Relaxed structures from a DFT study of these cases:
- pseudomorphic Nb on Ru(0001)
- Nb (Im-3m)

They can include metastable forms and reference structures, such as a clean host or a free molecule. Learned potentials proposed many of the starting structures, and made any amorphous part.

Whole layers (NbRu8), relaxed in r2SCAN+rVV10 with the first 2 atoms held:
9
Lattice="2.6966 0 0 1.3483 2.3353 0 0 0 36.9" pbc="T T F"
Ru 0 0 2
Ru 2.697 1.557 4.127
Ru 0 0 6.241
Ru 2.697 1.557 8.381
Ru 0 0 10.511
Ru 2.697 1.557 12.64
Ru 0 0 14.753
Ru 2.697 1.557 16.866
Nb 0 0 19.212

Whole layers (NbRu8), relaxed in r2SCAN+rVV10 with the first 2 atoms held:
9
Lattice="2.6966 0 0 1.3483 2.3353 0 0 0 36.9" pbc="T T F"
Ru 0 0 2
Ru 2.697 1.557 4.127
Ru 0 0 6.241
Ru 2.697 1.557 8.376
Ru 1.348 2.335 10.511
Ru 2.697 1.557 12.645
Ru 0 0 14.748
Ru 2.697 1.557 16.876
Nb 1.348 0.779 19.231

Whole layers (NbRu8), relaxed in PBEsol with the first 2 atoms held:
9
Lattice="2.6911 0 0 1.3456 2.3306 0 0 0 36.8247" pbc="T T F"
Ru 0 0 1.996
Ru 2.691 1.554 4.118
Ru 0 0 6.229
Ru 2.691 1.554 8.366
Ru 0 0 10.493
Ru 2.691 1.554 12.619
Ru 0 0 14.73
Ru 2.691 1.554 16.841
Nb 0 0 19.17

Whole layers (NbRu8), relaxed in rev-vdW-DF2 with the first 2 atoms held:
9
Lattice="2.7103 0 0 1.3552 2.3472 0 0 0 37.0874" pbc="T T F"
Ru 0 0 2.01
Ru 2.71 1.565 4.148
Ru 0 0 6.273
Ru 2.71 1.565 8.423
Ru 0 0 10.565
Ru 2.71 1.565 12.704
Ru 0 0 14.829
Ru 2.71 1.565 16.956
Nb 0 0 19.297

Whole layers (NbRu8), relaxed in RPBE with the first 2 atoms held:
9
Lattice="2.7344 0 0 1.3672 2.3681 0 0 0 37.4173" pbc="T T F"
Ru 0 0 2.028
Ru 2.734 1.579 4.184
Ru 0 0 6.327
Ru 2.734 1.579 8.496
Ru 0 0 10.656
Ru 2.734 1.579 12.814
Ru 0 0 14.956
Ru 2.734 1.579 17.099
Nb 0 0 19.463

Whole layers (Nb2Ru8), relaxed in r2SCAN+rVV10 with the first 2 atoms held:
10
Lattice="2.6966 0 0 1.3483 2.3353 0 0 0 36.9" pbc="T T F"
Ru 0 0 2
Ru 2.697 1.557 4.127
Ru 0 0 6.242
Ru 2.697 1.557 8.38
Ru 0 0 10.508
Ru 2.697 1.557 12.644
Ru 0 0 14.755
Ru 2.697 1.557 16.859
Nb 1.348 2.335 19.257
Nb 1.348 0.777 21.917

Whole layers (Nb2Ru8), relaxed in r2SCAN+rVV10 with the first 2 atoms held:
10
Lattice="2.6966 0 0 1.3483 2.3353 0 0 0 36.9" pbc="T T F"
Ru 0 0 2
Ru 2.697 1.557 4.127
Ru 1.348 2.334 6.24
Ru 2.697 1.555 8.378
Ru 1.348 2.332 10.506
Ru 2.697 1.553 12.637
Ru 1.348 2.33 14.746
Ru 2.697 1.551 16.858
Nb 1.348 2.329 19.24
Nb 2.697 1.55 21.895

Whole layers (Nb2Ru8), relaxed in PBEsol with the first 2 atoms held:
10
Lattice="2.6911 0 0 1.3456 2.3306 0 0 0 36.8247" pbc="T T F"
Ru 0 0 1.996
Ru 2.691 1.554 4.118
Ru 1.346 2.33 6.23
Ru 2.691 1.553 8.366
Ru 1.346 2.33 10.493
Ru 2.691 1.552 12.621
Ru 1.346 2.329 14.73
Ru 2.691 1.552 16.84
Nb 1.345 2.326 19.208
Nb 2.691 1.544 21.837

Whole layers (Nb2Ru8), relaxed in rev-vdW-DF2 with the first 2 atoms held:
10
Lattice="2.7103 0 0 1.3552 2.3472 0 0 0 37.0874" pbc="T T F"
Ru 0 0 2.01
Ru 2.71 1.565 4.148
Ru 0 0 6.274
Ru 2.71 1.565 8.424
Ru 2.71 0.001 10.566
Ru 2.71 1.566 12.708
Ru 2.71 0.001 14.831
Ru 2.71 1.566 16.957
Nb 0 0 19.336
Nb 2.71 1.563 21.98

Whole layers (Nb2Ru8), relaxed in RPBE with the first 2 atoms held:
10
Lattice="2.7344 0 0 1.3672 2.3681 0 0 0 37.4173" pbc="T T F"
Ru 0 0 2.028
Ru 2.734 1.579 4.184
Ru 0 0 6.328
Ru 2.734 1.579 8.497
Ru 0 0 10.656
Ru 2.734 1.579 12.818
Ru 0 0 14.958
Ru 2.734 1.579 17.101
Nb 2.734 0.001 19.505
Nb 2.734 1.581 22.175

Whole layers (Nb3Ru8), relaxed in r2SCAN+rVV10 with the first 2 atoms held:
11
Lattice="2.6966 0 0 1.3483 2.3353 0 0 0 36.9" pbc="T T F"
Ru 0 0 2
Ru 2.697 1.557 4.127
Ru 2.697 0.001 6.242
Ru 2.697 1.56 8.38
Ru 2.697 0.004 10.51
Ru 2.697 1.562 12.643
Ru 2.697 0.006 14.751
Ru 2.697 1.564 16.862
Nb 1.348 2.335 19.249
Nb 2.697 1.546 21.96
Nb 1.348 2.323 24.621

Whole layers (Nb3Ru8), relaxed in r2SCAN+rVV10 with the first 2 atoms held:
11
Lattice="2.6966 0 0 1.3483 2.3353 0 0 0 36.9" pbc="T T F"
Ru 0 0 2
Ru 2.697 1.557 4.127
Ru 2.697 0.002 6.242
Ru 2.697 1.56 8.38
Ru 2.697 0.005 10.508
Ru 2.697 1.564 12.642
Ru 2.697 0.009 14.751
Ru 2.697 1.573 16.86
Nb 1.348 2.315 19.247
Nb 2.697 1.347 21.953
Nb 1.348 0.395 24.611

Whole layers (Nb3Ru8), relaxed in r2SCAN+rVV10 with the first 2 atoms held:
11
Lattice="2.6966 0 0 1.3483 2.3353 0 0 0 36.9" pbc="T T F"
Ru 0 0 2
Ru 2.697 1.557 4.127
Ru 0 0.001 6.242
Ru 2.697 1.558 8.38
Ru 2.697 0.002 10.508
Ru 2.696 1.559 12.642
Ru 2.696 0.002 14.752
Ru 2.688 1.562 16.86
Nb 1.374 2.327 19.248
Nb 3.322 1.204 21.9
Nb 1.994 1.236 24.508

Whole layers (Nb3Ru8), relaxed in PBEsol with the first 2 atoms held:
11
Lattice="2.6911 0 0 1.3456 2.3306 0 0 0 36.8247" pbc="T T F"
Ru 0 0 1.996
Ru 2.691 1.554 4.118
Ru 1.346 2.33 6.23
Ru 2.693 1.553 8.367
Ru 1.347 2.33 10.491
Ru 2.692 1.553 12.622
Ru 1.348 2.329 14.732
Ru 2.687 1.554 16.836
Nb 1.372 2.321 19.211
Nb 3.309 1.208 21.847
Nb 1.986 1.25 24.428

Whole layers (Nb3Ru8), relaxed in rev-vdW-DF2 with the first 2 atoms held:
11
Lattice="2.7103 0 0 1.3552 2.3472 0 0 0 37.0874" pbc="T T F"
Ru 0 0 2.01
Ru 2.71 1.565 4.148
Ru 0 0 6.274
Ru 2.71 1.565 8.424
Ru 2.71 0 10.564
Ru 2.709 1.565 12.708
Ru 4.064 2.347 14.831
Ru 2.701 1.566 16.953
Nb 1.377 2.335 19.338
Nb 3.332 1.21 21.984
Nb 2 1.248 24.58

Whole layers (Nb3Ru8), relaxed in RPBE with the first 2 atoms held:
11
Lattice="2.7344 0 0 1.3672 2.3681 0 0 0 37.4173" pbc="T T F"
Ru 0 0 2.028
Ru 2.734 1.579 4.184
Ru 0 0 6.328
Ru 2.734 1.578 8.496
Ru 4.101 2.368 10.654
Ru 2.732 1.578 12.817
Ru 4.099 2.367 14.958
Ru 2.724 1.58 17.095
Nb 1.387 2.353 19.507
Nb 3.364 1.212 22.18
Nb 2.015 1.242 24.799

Whole layers (NbRu8, net moment 0.4 μB), relaxed in r2SCAN+rVV10 with the first 2 atoms held:
9
Lattice="2.6966 0 0 1.3483 2.3353 0 0 0 36.9" pbc="T T F"
Ru 0 0 2
Ru 2.697 1.557 4.127
Ru 0 0 6.242
Ru 2.697 1.557 8.381
Ru 0 0 10.518
Ru 2.697 1.557 12.631
Ru 2.697 0.001 14.738
Nb 2.697 1.557 17.128
Ru 0 0 19.342

Whole layers (NbRu8, net moment 0.3 μB), relaxed in r2SCAN+rVV10 with the first 2 atoms held:
9
Lattice="2.6966 0 0 1.3483 2.3353 0 0 0 36.9" pbc="T T F"
Ru 0 0 2
Ru 2.697 1.557 4.127
Ru 0 0 6.24
Ru 2.697 1.557 8.377
Ru 0 0 10.52
Ru 2.697 1.557 12.632
Ru 2.697 0.001 14.738
Nb 2.697 1.558 17.138
Ru 1.348 0.78 19.369

Whole layers (NbRu8), relaxed in PBEsol with the first 2 atoms held:
9
Lattice="2.6911 0 0 1.3456 2.3306 0 0 0 36.8247" pbc="T T F"
Ru 0 0 1.996
Ru 2.691 1.554 4.118
Ru 0 0 6.23
Ru 2.691 1.554 8.367
Ru 0 0 10.5
Ru 2.691 1.554 12.611
Ru 0 0 14.716
Nb 2.691 1.554 17.099
Ru 0 0 19.302

Whole layers (NbRu8), relaxed in rev-vdW-DF2 with the first 2 atoms held:
9
Lattice="2.7103 0 0 1.3552 2.3472 0 0 0 37.0874" pbc="T T F"
Ru 0 0 2.01
Ru 2.71 1.565 4.148
Ru 0 0 6.273
Ru 2.71 1.565 8.425
Ru 0 0 10.573
Ru 2.71 1.565 12.698
Ru 0 0 14.819
Nb 2.71 1.565 17.212
Ru 0 0 19.426

Whole layers (NbRu8), relaxed in RPBE with the first 2 atoms held:
9
Lattice="2.7344 0 0 1.3672 2.3681 0 0 0 37.4173" pbc="T T F"
Ru 0 0 2.028
Ru 2.734 1.579 4.184
Ru 0 0 6.327
Ru 2.734 1.579 8.496
Ru 0 0 10.664
Ru 2.734 1.579 12.806
Ru 0 0 14.942
Nb 2.734 1.579 17.362
Ru 0 0 19.587
